Relaxed structures from a DFT study of N on O's site in a stack of amorphous Al2O3 between TiN(001) electrodes with 5.2 more O per nm²

They can include metastable forms and reference structures, such as a clean host or a free molecule. Learned potentials proposed many of the starting structures, and made any amorphous part.

A periodic cell (Al68N66O113Ti65, net moment 0.1 μB), relaxed in r2SCAN:
312
Lattice="10.79 0 0 0 10.79 0 0.1492 -0.0123 27.499" pbc="T T T"
Ti 8.838 4.135 0.005
Ti 8.068 8.474 0.05
N 0.985 0.525 0.135
N 5.169 1.302 0.137
N 9.323 2.161 0.128
N 2.682 2.965 0.148
N 6.823 3.797 0.127
N 0.185 4.598 0.118
Ti 2.328 5.011 0.078
N 4.34 5.439 0.109
N 8.489 6.34 0.12
Ti 10.636 6.836 0.088
N 7.647 10.446 0.133
N 1.847 7.141 0.247
N 5.96 7.94 0.198
N 10.131 8.826 0.181
N 3.507 9.604 0.207
N 8.888 4.22 2.138
N 9.721 0.088 2.205
Ti 0.99 0.522 2.228
N 3.087 0.903 2.21
Ti 5.168 1.331 2.198
N 7.231 1.733 2.202
Ti 9.309 2.12 2.215
N 0.598 2.563 2.189
Ti 2.702 2.954 2.228
N 4.746 3.382 2.229
Ti 6.79 3.775 2.212
Ti 0.186 4.59 2.202
N 2.261 5.042 2.193
Ti 4.348 5.447 2.245
N 6.401 5.879 2.165
Ti 8.461 6.309 2.197
N 10.555 6.722 2.194
N 3.916 7.539 2.228
Ti 5.945 7.965 2.225
N 8.056 8.389 2.177
N 1.426 9.224 2.226
Ti 3.503 9.632 2.24
N 5.572 10.04 2.21
Ti 7.643 10.479 2.229
Ti 1.877 7.147 2.261
Ti 10.141 8.852 2.258
Ti 9.721 0.084 4.338
N 1.006 0.492 4.334
N 5.161 1.317 4.327
Ti 7.232 1.735 4.346
N 9.307 2.15 4.324
Ti 0.594 2.566 4.349
N 2.669 2.977 4.334
N 6.815 3.808 4.327
Ti 8.892 4.23 4.315
N 0.177 4.641 4.324
Ti 2.249 5.052 4.319
N 4.328 5.465 4.348
Ti 6.404 5.877 4.321
N 8.476 6.302 4.318
Ti 10.547 6.716 4.303
N 5.986 7.96 4.336
Ti 8.061 8.378 4.307
Ti 1.417 9.207 4.34
N 3.496 9.618 4.342
Ti 5.574 10.037 4.346
N 7.649 10.455 4.336
Ti 3.088 0.901 4.352
Ti 4.748 3.387 4.362
N 1.835 7.131 4.354
Ti 3.908 7.546 4.367
N 10.135 8.797 4.351
Ti 1.001 0.473 6.446
Ti 5.16 1.301 6.432
Ti 9.324 2.132 6.44
Ti 2.653 2.977 6.434
Ti 6.825 3.815 6.449
Ti 0.169 4.665 6.43
Ti 8.496 6.336 6.428
Ti 6.008 7.97 6.43
Ti 3.49 9.613 6.435
Ti 7.665 10.437 6.439
N 9.726 0.074 6.466
N 3.08 0.899 6.488
N 7.239 1.728 6.478
N 0.592 2.573 6.49
N 4.739 3.391 6.49
N 8.896 4.232 6.478
N 2.24 5.056 6.483
Ti 4.313 5.479 6.465
N 6.407 5.89 6.475
N 10.539 6.722 6.453
Ti 1.792 7.133 6.465
N 3.91 7.546 6.5
N 8.062 8.383 6.479
Ti 10.124 8.794 6.474
N 1.413 9.203 6.476
N 5.575 10.031 6.474
N 1.043 0.497 8.498
N 5.145 1.311 8.494
N 9.326 2.158 8.484
N 2.663 2.961 8.512
N 6.83 3.804 8.488
N 4.328 5.486 8.51
N 8.454 6.33 8.505
N 1.803 7.119 8.493
N 6.007 7.958 8.511
N 10.106 8.797 8.537
N 3.498 9.609 8.502
N 7.654 10.452 8.542
N 0.153 4.668 8.567
Ti 3.074 0.873 8.723
Ti 7.248 1.684 8.702
Ti 0.616 2.561 8.716
Ti 4.688 3.332 8.663
Ti 8.912 4.217 8.669
Ti 6.468 5.933 8.701
Ti 3.929 7.575 8.688
Ti 2.186 5.091 8.769
Ti 1.428 9.178 8.827
Ti 5.553 10.029 8.768
Ti 9.78 0.093 8.89
Ti 8.018 8.437 8.879
Ti 10.451 6.757 8.974
O 7.185 1.936 10.481
O 4.869 3.609 10.482
O 8.649 4.13 10.549
O 2.53 5.151 10.524
O 6.297 5.588 10.508
O 3.937 7.3 10.547
O 1.604 8.983 10.526
O 5.503 9.934 10.545
O 10.02 0.176 10.561
O 3.131 0.914 10.628
O 0.585 2.61 10.607
O 10.129 6.891 10.68
Al 4.425 5.516 10.825
O 7.888 8.522 10.77
Al 6.767 3.774 10.87
Al 10.007 3.456 11.514
Al 2.66 8.097 11.609
Al 1.98 1.881 11.67
Al 4.367 0.144 11.796
Al 9.236 7.946 11.82
Al 6.838 9.63 11.949
Al 7.339 1.474 12.279
O 2.692 3.355 12.257
Al 1.927 4.976 12.312
Al 10.101 0.073 12.4
O 9.087 2.252 12.432
O 0.165 4.581 12.434
O 3.608 9.38 12.388
O 8.27 10.658 12.361
O 5.987 0.328 12.509
O 6.369 3.093 12.52
O 1.992 6.771 12.525
O 10.426 9.083 12.487
O 4.478 5.209 12.556
O 1.04 0.848 12.71
Al 4.491 3.304 12.787
O 4.006 1.462 13.01
O 6.049 8.542 13.177
O 8.613 7.732 13.47
Al 4.432 8.75 13.843
Al 10.418 8.318 14.11
O 10.011 0.57 14.241
Al 9.296 2.462 14.203
O 8.937 4.246 14.293
Al 10.77 4.649 14.335
O 1.929 4.937 14.276
O 1.466 8.601 14.34
Al 4.811 5.624 14.375
O 10.729 6.549 14.414
Al 1.962 6.836 14.425
O 3.827 7.176 14.377
Al 0.948 1.248 14.526
O 0.196 2.849 14.495
O 6.536 6.133 14.491
Al 7.115 7.943 14.503
O 4.388 3.846 14.553
Al 4.022 1.027 14.747
O 7.943 1.605 14.947
O 2.555 1.97 14.988
O 3.832 10.028 14.961
O 7.399 9.651 15.21
Al 2.762 3.682 15.274
Al 7.812 5.164 15.257
Al 8.785 10.688 15.328
O 9.873 9.104 15.597
Al 2.236 9.47 15.614
O 1.303 0.094 15.88
O 5.247 1.463 15.923
Al 6.771 2.319 15.989
O 5.99 8.081 16.12
O 6.876 4.045 16.23
Al 10.554 6.457 16.235
O 1.604 6.828 16.198
O 10.721 4.731 16.272
O 8.656 6.375 16.258
O 4.354 5.605 16.478
O 2.328 3.771 17.012
Al 6.968 9.405 16.976
Al 5.308 6.877 17.128
O 8.562 10.699 17.181
O 2.547 8.975 17.295
N 10.753 1.954 17.434
Al 9.675 9.049 17.353
Al 0.55 3.633 17.466
Al 1.297 0.696 17.568
O 6.938 2.035 17.737
O 10.583 7.502 17.715
O 3.421 0.704 17.793
Al 5.181 1.437 17.83
Al 1.687 7.436 17.846
Al 3.594 4.737 17.866
O 8.115 8.341 17.903
Al 8.247 6.485 18.044
Al 6.826 3.851 18.128
O 5.716 10.233 18.057
O 4.807 3.357 18.156
O 8.495 4.535 18.243
Al 4.012 9.482 18.163
O 10.781 10.18 18.186
Al 9.546 0.956 18.316
O 6.482 6.155 18.296
O 4.525 7.756 18.447
O 2.344 5.944 18.577
O 0.291 4.024 19.298
O 1.538 0.659 19.419
Al 3.236 1.023 19.594
O 9.226 6.401 19.643
O 1.317 8.066 19.577
Al 9.425 4.615 19.694
O 5.038 1.323 19.771
O 4.371 5.286 19.753
Al 5.501 6.843 19.791
Al 0.841 9.856 19.819
O 6.595 3.757 19.887
O 3.749 9.971 19.872
O 9.297 1.113 20.11
O 3.012 2.771 20.139
Al 4.843 3.316 20.105
Al 10.46 7.543 20.098
Al 2.908 6.228 20.239
Al 5.658 10.274 20.206
O 6.246 8.502 20.306
O 9.983 9.25 20.384
Al 1.476 3.505 20.556
O 3.659 7.504 21.149
O 7.078 0.187 21.194
O 8.883 3.905 21.248
O 1.883 5.127 21.214
O 6.55 6.187 21.228
Al 8.766 10.319 21.183
O 1.625 9.917 21.45
Al 6.868 4.391 21.502
Al 9.608 2.184 21.621
Al 3.359 9.197 21.59
O 0.546 2.664 21.811
O 10.702 6.882 21.768
Al 6.866 7.836 21.81
O 5.299 3.474 21.909
O 4.944 10.001 21.957
O 8.384 8.677 22.185
O 9.752 0.373 22.48
Al 1.002 5.757 22.567
Al 5.993 0.388 22.678
Al 0.599 10.485 22.776
Al 9.709 7.785 22.935
O 7.268 4.625 23.261
O 4.667 1.369 23.401
O 9.05 2.532 23.387
Al 4.474 3.322 23.512
O 2.734 3.517 23.477
O 6.357 7.692 23.532
O 0.186 8.897 23.532
O 2.998 9.473 23.474
O 1.565 0.952 23.573
Al 1.202 2.742 23.588
Al 8.997 4.368 23.646
O 0.162 4.562 23.622
O 2.021 6.73 23.63
O 4.675 5.253 23.828
O 9.004 6.394 23.76
O 7.301 10.635 23.799
Al 3.246 0.404 23.972
Al 6.27 5.925 23.974
Al 1.797 8.399 24.185
Al 8.627 1.026 24.295
Al 3.263 5.877 24.594
Al 6.95 9.031 24.589
O 9.754 0.234 25.444
O 4.889 3.273 25.401
O 0.692 2.876 25.457
O 9.208 4.512 25.548
Al 0.351 4.753 25.505
Al 8.745 6.452 25.54
O 7.552 1.762 25.561
O 6.906 5.982 25.63
O 3.856 7.27 25.555
O 8.226 8.274 25.606
O 5.694 9.692 25.62
O 3.258 0.748 25.671
O 2.156 5.084 25.716
O 10.635 6.542 25.764
O 1.603 9.048 25.759
Ti 4.907 3.334 27.101
Ti 9.879 0.085 27.186
Ti 7.37 1.699 27.263
Ti 0.766 2.504 27.262
Ti 4.018 7.529 27.284
Ti 5.67 9.987 27.338
Ti 3.251 0.888 27.373
Ti 6.492 5.883 27.466
Ti 1.584 9.239 27.461

A periodic cell (Al68N66O113Ti65, net moment 1 μB), relaxed in HSE06:
312
Lattice="10.79 0 0 0 10.79 0 0.1492 -0.0123 27.499" pbc="T T T"
Ti 8.827 4.131 0.053
N 0.166 4.6 0.137
Ti 2.293 5.017 0.097
N 4.316 5.449 0.13
N 8.468 6.347 0.148
Ti 10.612 6.83 0.122
Ti 8.057 8.478 0.09
N 0.965 0.532 0.152
N 5.143 1.31 0.173
N 9.298 2.175 0.153
N 2.663 2.974 0.167
N 6.807 3.817 0.166
N 5.933 7.938 0.219
N 10.11 8.821 0.21
N 3.478 9.611 0.224
N 7.623 10.446 0.171
N 1.817 7.145 0.267
N 8.87 4.232 2.145
N 9.699 0.095 2.184
Ti 0.938 0.525 2.247
N 3.068 0.912 2.218
Ti 5.166 1.362 2.231
N 7.21 1.736 2.206
Ti 9.271 2.092 2.247
N 0.578 2.571 2.192
N 4.726 3.384 2.218
Ti 6.734 3.815 2.238
Ti 0.179 4.575 2.241
N 2.242 5.043 2.196
N 6.379 5.892 2.164
Ti 8.423 6.344 2.23
N 10.537 6.725 2.205
N 3.888 7.544 2.228
N 8.034 8.391 2.186
N 1.41 9.232 2.221
N 5.547 10.036 2.225
Ti 2.712 2.953 2.254
Ti 4.338 5.427 2.266
Ti 1.881 7.153 2.282
Ti 5.892 7.937 2.25
Ti 10.151 8.894 2.28
Ti 3.443 9.657 2.263
Ti 7.664 10.457 2.259
Ti 9.701 0.11 4.33
N 0.994 0.497 4.331
N 5.137 1.322 4.321
Ti 7.199 1.736 4.342
N 9.293 2.157 4.321
Ti 0.583 2.617 4.347
N 2.645 2.982 4.328
N 6.8 3.807 4.33
Ti 8.918 4.235 4.311
N 0.161 4.648 4.321
Ti 2.182 5.082 4.318
N 4.307 5.473 4.349
Ti 6.415 5.88 4.317
N 8.457 6.305 4.319
Ti 10.508 6.672 4.3
N 5.974 7.965 4.332
Ti 8.017 8.385 4.303
N 10.111 8.798 4.346
Ti 1.425 9.182 4.334
N 3.476 9.617 4.335
Ti 5.532 10.053 4.342
N 7.627 10.465 4.338
Ti 3.089 0.866 4.354
Ti 4.709 3.368 4.369
N 1.812 7.138 4.35
Ti 3.912 7.591 4.369
Ti 0.943 0.465 6.421
Ti 5.172 1.342 6.401
Ti 9.283 2.105 6.407
Ti 2.669 2.982 6.405
Ti 6.771 3.851 6.433
Ti 0.163 4.666 6.391
Ti 8.47 6.372 6.403
N 10.523 6.723 6.432
Ti 1.784 7.142 6.441
Ti 5.97 7.94 6.4
Ti 3.435 9.63 6.4
Ti 7.696 10.413 6.41
N 9.707 0.077 6.468
N 3.063 0.905 6.476
N 7.224 1.728 6.466
N 0.575 2.576 6.476
N 4.722 3.391 6.496
N 8.883 4.238 6.463
N 2.217 5.059 6.476
Ti 4.307 5.453 6.455
N 6.396 5.903 6.472
N 3.892 7.553 6.491
N 8.041 8.386 6.474
Ti 10.13 8.821 6.452
N 1.399 9.209 6.47
N 5.558 10.033 6.451
N 9.311 2.156 8.446
N 1.026 0.497 8.463
N 5.131 1.321 8.46
N 2.651 2.966 8.478
N 6.817 3.811 8.461
N 0.136 4.679 8.538
N 4.31 5.485 8.489
N 8.44 6.343 8.477
N 1.78 7.126 8.454
N 5.992 7.96 8.482
N 10.093 8.806 8.508
N 3.475 9.612 8.473
N 7.646 10.458 8.51
Ti 7.235 1.675 8.642
Ti 4.648 3.309 8.626
Ti 8.927 4.204 8.621
Ti 3.936 7.605 8.637
Ti 3.055 0.857 8.665
Ti 0.606 2.584 8.659
Ti 2.143 5.112 8.726
Ti 6.479 5.939 8.664
Ti 5.534 10.039 8.714
Ti 7.983 8.458 8.845
Ti 1.417 9.166 8.791
Ti 9.782 0.107 8.869
Ti 10.409 6.763 8.946
O 7.187 1.935 10.418
O 4.847 3.6 10.447
O 6.289 5.586 10.449
O 10.015 0.179 10.531
O 8.659 4.123 10.503
O 2.486 5.168 10.481
O 3.921 7.302 10.489
O 1.587 8.97 10.481
O 5.499 9.948 10.497
O 3.114 0.926 10.581
O 0.576 2.635 10.558
O 10.104 6.917 10.65
Al 4.4 5.51 10.709
Al 6.764 3.774 10.774
O 7.878 8.535 10.753
Al 10.004 3.457 11.478
Al 2.655 8.086 11.545
Al 1.971 1.915 11.602
Al 4.366 0.155 11.724
Al 9.236 7.982 11.804
Al 6.83 9.645 11.904
Al 7.331 1.484 12.189
O 2.689 3.378 12.227
Al 1.916 4.99 12.273
O 3.6 9.38 12.324
O 8.262 10.678 12.33
Al 10.089 0.09 12.375
O 9.091 2.258 12.426
O 6.383 3.106 12.446
O 5.983 0.339 12.465
O 0.169 4.537 12.463
O 4.483 5.238 12.457
O 1.988 6.785 12.517
O 10.429 9.103 12.497
O 1.02 0.915 12.674
Al 4.503 3.323 12.681
O 4.026 1.488 12.941
O 6.053 8.582 13.2
O 8.618 7.784 13.48
Al 4.399 8.772 13.779
Al 10.42 8.349 14.128
O 10.03 0.546 14.233
Al 9.292 2.46 14.187
Al 4.847 5.66 14.208
O 8.954 4.248 14.311
O 1.927 4.958 14.29
O 3.842 7.183 14.349
Al 10.784 4.646 14.353
O 10.714 6.558 14.411
Al 1.951 6.863 14.407
O 1.478 8.637 14.361
Al 0.982 1.267 14.476
O 4.434 3.9 14.469
O 6.566 6.122 14.472
Al 7.127 7.966 14.498
O 0.163 2.831 14.632
Al 4.034 1.062 14.672
O 2.585 2.025 14.903
O 3.844 10.068 14.894
O 8.004 1.606 15.031
Al 2.835 3.72 15.237
Al 7.818 5.146 15.267
O 7.419 9.696 15.284
Al 8.851 10.697 15.394
Al 2.277 9.515 15.625
O 9.885 9.071 15.67
O 1.353 0.172 15.876
O 5.209 1.501 15.924
Al 6.759 2.284 15.992
Al 10.538 6.493 16.242
O 1.517 6.904 16.188
O 6.107 7.965 16.176
O 6.964 3.983 16.273
O 10.73 4.759 16.333
O 8.686 6.343 16.289
O 4.388 5.564 16.52
O 2.389 3.752 16.983
Al 6.926 9.364 16.959
O 8.849 0.075 17.241
Al 5.482 6.694 17.171
O 2.808 8.835 17.199
Al 0.659 3.696 17.483
Al 9.793 9.234 17.459
Al 1.36 0.642 17.634
N 10.795 1.96 17.601
O 6.967 1.904 17.747
O 3.301 0.854 17.817
Al 5.101 1.421 17.826
Al 1.701 7.464 17.813
O 10.5 7.457 17.843
Al 3.627 4.725 17.88
O 8.148 8.499 17.947
Al 8.309 6.728 17.987
O 0.565 9.844 18.025
O 5.673 10.207 17.964
O 6.759 5.865 18.131
O 4.866 3.344 18.184
Al 6.845 3.878 18.16
Al 4.155 9.259 18.207
Al 8.925 1.677 18.285
O 8.67 3.556 18.403
O 2.347 5.921 18.478
O 4.745 7.604 18.507
O 0.375 3.954 19.314
O 1.478 0.697 19.537
O 9.193 6.157 19.481
Al 3.205 1.02 19.608
O 1.415 7.857 19.638
O 5.028 1.265 19.75
Al 9.445 4.398 19.704
O 4.297 5.288 19.787
Al 0.924 9.784 19.787
O 3.742 9.904 19.822
O 6.588 3.809 19.924
Al 10.43 7.428 19.911
O 9.155 1.231 20.06
Al 4.833 3.377 20.147
Al 5.251 6.911 20.119
O 9.983 9.212 20.101
O 3.051 2.765 20.192
Al 2.732 6.298 20.164
Al 5.623 10.317 20.287
O 6.178 8.538 20.419
Al 1.517 3.481 20.628
Al 8.817 10.348 21.028
O 3.721 7.476 21.092
O 7.077 0.155 21.229
O 1.842 5.152 21.206
O 8.903 3.89 21.332
O 6.513 6.217 21.295
O 1.655 9.791 21.425
Al 6.877 4.403 21.548
Al 3.368 9.18 21.619
Al 9.621 2.127 21.661
O 10.637 6.858 21.662
Al 6.951 7.862 21.84
O 0.547 2.682 21.864
O 5.314 3.479 21.945
O 4.857 10.122 21.966
O 8.476 8.695 22.051
O 9.888 0.336 22.26
Al 0.933 5.763 22.555
Al 6.016 0.4 22.724
Al 0.66 10.459 22.737
Al 9.737 7.796 22.881
O 7.284 4.648 23.292
O 9.02 2.449 23.424
O 1.619 0.935 23.537
O 4.709 1.386 23.472
O 2.743 3.536 23.489
O 6.416 7.744 23.547
O 0.214 8.884 23.501
O 3.003 9.446 23.489
Al 1.227 2.727 23.634
Al 4.484 3.336 23.56
O 0.134 4.569 23.635
O 1.995 6.72 23.606
Al 9.004 4.321 23.664
O 4.681 5.289 23.842
O 9.019 6.454 23.76
O 7.318 10.635 23.843
Al 3.283 0.387 24.006
Al 6.281 5.957 24
Al 1.797 8.379 24.227
Al 8.517 1.082 24.475
Al 3.234 5.86 24.601
Al 6.952 9.05 24.676
O 4.853 3.314 25.45
O 9.698 0.259 25.506
O 0.686 2.876 25.476
Al 0.326 4.755 25.529
Al 8.749 6.465 25.546
O 9.194 4.519 25.555
O 3.787 7.27 25.573
O 3.24 0.746 25.698
O 7.444 1.81 25.658
O 2.13 5.088 25.736
O 6.902 6.009 25.651
O 8.223 8.284 25.661
O 5.684 9.705 25.674
O 10.62 6.543 25.801
O 1.565 9.06 25.778
Ti 4.881 3.353 27.14
Ti 9.852 0.11 27.246
Ti 0.75 2.518 27.298
Ti 3.983 7.524 27.301
Ti 3.231 0.892 27.396
Ti 7.328 1.7 27.368
Ti 5.642 9.98 27.398
Ti 6.484 5.908 27.49
Ti 1.562 9.247 27.476

A periodic cell (Al68N66O113Ti65), relaxed in HSE06:
312
Lattice="10.79 0 0 0 10.79 0 0.1492 -0.0123 27.499" pbc="T T T"
Ti 8.817 4.113 0.031
Ti 2.293 5.02 0.127
N 4.315 5.438 0.145
Ti 6.315 5.918 0.052
Ti 10.618 6.822 0.132
Ti 8.062 8.482 0.108
N 0.967 0.525 0.166
N 5.138 1.308 0.191
N 9.292 2.167 0.166
N 2.666 2.966 0.183
N 6.801 3.806 0.185
N 0.153 4.609 0.154
N 8.465 6.345 0.165
N 5.937 7.939 0.238
N 10.112 8.817 0.216
N 3.477 9.612 0.241
N 7.625 10.44 0.182
N 1.814 7.15 0.276
N 9.701 0.09 2.209
N 3.071 0.907 2.231
Ti 5.168 1.362 2.246
N 7.216 1.728 2.22
N 0.579 2.567 2.203
N 4.727 3.378 2.238
Ti 6.752 3.801 2.25
N 8.872 4.224 2.16
N 2.244 5.039 2.214
N 6.379 5.886 2.18
Ti 8.425 6.315 2.237
N 10.539 6.722 2.217
N 3.893 7.54 2.239
N 8.039 8.386 2.2
N 1.413 9.23 2.225
N 5.553 10.033 2.242
Ti 0.948 0.496 2.261
Ti 9.273 2.108 2.261
Ti 2.71 2.929 2.269
Ti 0.164 4.593 2.253
Ti 4.348 5.412 2.286
Ti 1.876 7.18 2.299
Ti 5.893 7.939 2.271
Ti 10.163 8.87 2.293
Ti 3.439 9.664 2.278
Ti 7.667 10.461 2.274
Ti 9.695 0.112 4.349
N 1.001 0.494 4.349
N 5.146 1.315 4.343
N 9.3 2.149 4.34
N 2.658 2.977 4.34
Ti 8.931 4.213 4.335
N 0.167 4.64 4.331
Ti 2.191 5.062 4.333
Ti 6.417 5.89 4.323
N 8.469 6.299 4.33
Ti 10.523 6.662 4.319
N 5.983 7.96 4.344
Ti 8.023 8.404 4.332
Ti 1.417 9.183 4.349
Ti 3.101 0.879 4.375
Ti 7.207 1.708 4.355
Ti 0.599 2.612 4.367
Ti 4.71 3.373 4.39
N 6.809 3.8 4.35
N 4.314 5.468 4.364
N 1.819 7.13 4.363
Ti 3.923 7.569 4.382
N 10.119 8.795 4.36
N 3.486 9.611 4.353
Ti 5.566 10.035 4.359
N 7.638 10.463 4.353
Ti 0.959 0.435 6.441
Ti 5.199 1.341 6.431
Ti 9.281 2.116 6.431
Ti 2.689 2.951 6.419
Ti 0.169 4.672 6.399
Ti 8.468 6.338 6.416
Ti 1.812 7.157 6.447
Ti 5.969 7.934 6.407
Ti 3.444 9.638 6.421
Ti 7.7 10.435 6.43
N 9.718 0.074 6.486
N 3.079 0.895 6.506
N 7.238 1.725 6.492
N 0.589 2.564 6.49
N 4.738 3.381 6.516
Ti 6.793 3.831 6.462
N 8.896 4.23 6.483
N 2.235 5.047 6.489
Ti 4.336 5.435 6.462
N 6.406 5.895 6.489
N 10.536 6.717 6.458
N 3.906 7.545 6.504
N 8.052 8.386 6.502
Ti 10.16 8.807 6.46
N 1.416 9.202 6.494
N 5.572 10.029 6.471
N 1.034 0.476 8.504
N 5.157 1.314 8.493
N 9.323 2.145 8.473
N 2.673 2.952 8.501
N 6.835 3.81 8.503
N 0.163 4.663 8.544
N 4.333 5.478 8.495
N 8.448 6.327 8.472
N 1.804 7.118 8.473
N 6.007 7.949 8.493
N 10.121 8.81 8.513
N 3.498 9.606 8.484
N 7.663 10.462 8.527
Ti 0.627 2.572 8.627
Ti 4.654 3.319 8.643
Ti 8.952 4.201 8.638
Ti 3.951 7.581 8.639
Ti 3.098 0.846 8.675
Ti 7.249 1.674 8.748
Ti 2.169 5.09 8.727
Ti 6.487 5.956 8.676
Ti 5.56 10.008 8.739
Ti 8.01 8.455 8.751
Ti 1.439 9.162 8.814
Ti 9.776 0.095 8.883
Ti 10.463 6.732 8.869
O 7.236 1.979 10.503
O 0.601 2.578 10.549
O 4.861 3.613 10.468
O 8.697 4.14 10.521
O 2.543 5.135 10.501
O 6.29 5.616 10.487
O 3.968 7.29 10.516
O 1.673 9 10.508
O 5.524 9.88 10.529
O 9.874 0.117 10.592
O 3.227 0.92 10.623
O 10.182 6.851 10.58
Al 6.781 3.813 10.749
O 7.943 8.575 10.728
Al 4.423 5.497 10.754
Al 1.98 1.87 11.519
Al 10.048 3.428 11.455
Al 2.745 8.11 11.562
Al 4.506 0.168 11.749
Al 9.293 7.898 11.675
Al 6.948 9.616 11.889
O 6.232 0.383 12.318
O 2.718 3.257 12.276
Al 2.054 4.969 12.268
Al 10.202 -0.001 12.353
O 9.202 2.196 12.415
O 0.259 4.551 12.365
O 10.517 8.976 12.419
O 3.708 9.383 12.409
Al 7.358 1.75 12.482
O 6.386 3.276 12.467
O 4.372 5.203 12.54
O 1.148 0.768 12.609
O 2.069 6.817 12.554
Al 4.52 3.282 12.733
O 8.394 10.265 12.845
O 4.284 1.434 13.074
O 8.646 7.465 13.29
O 6.176 8.601 13.284
Al 4.494 8.761 13.855
Al 10.445 8.219 13.997
O 10.137 0.581 14.175
Al 10.85 4.606 14.182
O 1.988 4.938 14.241
Al 9.454 2.383 14.297
O 9.054 4.174 14.255
Al 7.176 7.506 14.256
Al 1.089 1.207 14.37
O 7.772 1.611 14.36
Al 4.748 5.524 14.359
O 10.78 6.497 14.359
Al 2.035 6.844 14.415
O 3.923 7.182 14.418
O 0.418 2.835 14.454
O 4.354 3.782 14.545
O 6.539 5.867 14.53
O 1.427 8.61 14.492
Al 8.594 10.604 14.595
Al 4.257 1.072 14.816
O 2.682 1.832 14.985
O 3.92 10.035 15.017
Al 2.695 3.57 15.188
Al 7.868 4.886 15.308
O 9.476 9.047 15.265
Al 2.282 9.58 15.649
O 1.204 0.142 15.882
O 6.334 8.082 15.944
O 5.521 1.425 16.006
Al 7.297 1.864 16.105
Al 10.634 6.325 16.123
O 7.709 10.633 16.142
O 9.292 2.054 16.215
O 10.741 4.632 16.241
O 8.703 6.207 16.229
O 1.668 6.692 16.171
O 7.097 3.724 16.346
O 4.45 5.598 16.47
O 2.344 3.704 16.999
Al 5.526 6.832 16.999
Al 9.63 8.977 17.015
Al 6.875 9.414 17.044
O 2.56 8.934 17.275
Al 0.59 0.645 17.424
N 10.222 2.094 17.359
O 10.529 7.514 17.412
Al 0.582 3.664 17.485
O 3.669 0.607 17.695
Al 5.304 1.412 17.826
Al 3.622 4.762 17.826
Al 1.621 7.442 17.759
O 8.141 8.461 17.839
Al 8.352 6.678 17.913
O 7.155 1.836 17.983
O 6.725 5.951 18.049
O 10.488 10.078 17.994
Al 4.027 9.557 18.09
O 4.908 3.346 18.156
Al 6.761 3.992 18.161
O 5.794 10.221 18.184
O 4.77 7.829 18.256
O 2.256 5.957 18.526
O 8.591 3.923 18.605
Al 8.793 2.142 18.653
O 1.403 0.671 19.02
O 0.353 3.91 19.306
Al 3.141 0.997 19.353
O 9.31 6.366 19.447
O 1.112 8.106 19.445
O 4.327 5.395 19.608
Al 0.667 9.908 19.644
O 5.004 1.325 19.766
O 3.667 10.001 19.796
Al 9.541 4.631 19.866
Al 5.201 7.086 19.915
O 2.957 2.706 20.028
O 6.523 3.813 19.986
Al 4.816 3.157 20.106
O 9.17 1.472 20.225
Al 2.808 6.171 20.175
Al 10.354 7.621 20.177
Al 5.613 10.343 20.217
O 9.867 9.338 20.334
O 6.175 8.585 20.356
Al 1.497 3.451 20.642
O 3.602 7.571 20.904
O 7.031 0.197 21.234
O 1.838 5.125 21.216
O 6.319 6.318 21.207
O 1.541 10.045 21.261
Al 8.711 10.353 21.272
O 9.197 4.111 21.501
Al 3.253 9.298 21.495
Al 6.46 4.574 21.56
Al 9.64 2.239 21.783
O 10.64 6.88 21.768
O 0.601 2.623 21.895
O 5.046 3.529 21.902
Al 6.796 7.902 21.864
O 4.842 10.069 21.918
O 8.372 8.655 22.16
O 9.798 0.397 22.419
Al 0.963 5.741 22.611
Al 5.945 0.366 22.734
Al 0.623 10.505 22.73
Al 9.671 7.79 23
O 7.164 4.716 23.189
O 4.645 1.376 23.438
O 8.944 2.532 23.446
O 2.875 9.501 23.359
O 2.683 3.542 23.51
Al 8.96 4.431 23.495
O 0.184 8.906 23.468
O 1.554 0.946 23.604
Al 4.398 3.336 23.61
O 2.013 6.747 23.611
O 6.33 7.739 23.578
Al 1.187 2.736 23.713
O 0.14 4.57 23.663
O 8.966 6.392 23.777
O 7.279 10.632 23.827
O 4.628 5.295 23.859
Al 3.215 0.402 24.016
Al 6.217 5.971 24.083
Al 1.762 8.408 24.207
Al 8.501 1.101 24.467
Al 3.22 5.907 24.67
Al 6.931 9.047 24.703
O 9.674 0.268 25.504
O 0.664 2.881 25.514
O 4.827 3.304 25.451
O 9.167 4.52 25.575
Al 0.295 4.748 25.557
Al 8.721 6.42 25.596
O 3.815 7.297 25.599
O 8.22 8.262 25.642
O 3.246 0.729 25.705
O 7.419 1.79 25.664
O 6.884 5.986 25.684
O 5.674 9.715 25.69
O 2.109 5.102 25.755
O 10.599 6.549 25.797
O 1.58 9.075 25.762
Ti 9.846 0.115 27.248
Ti 4.872 3.347 27.156
Ti 3.988 7.527 27.348
Ti 3.233 0.886 27.411
Ti 7.325 1.687 27.38
Ti 0.745 2.516 27.35
Ti 5.645 9.972 27.424
Ti 1.562 9.239 27.477
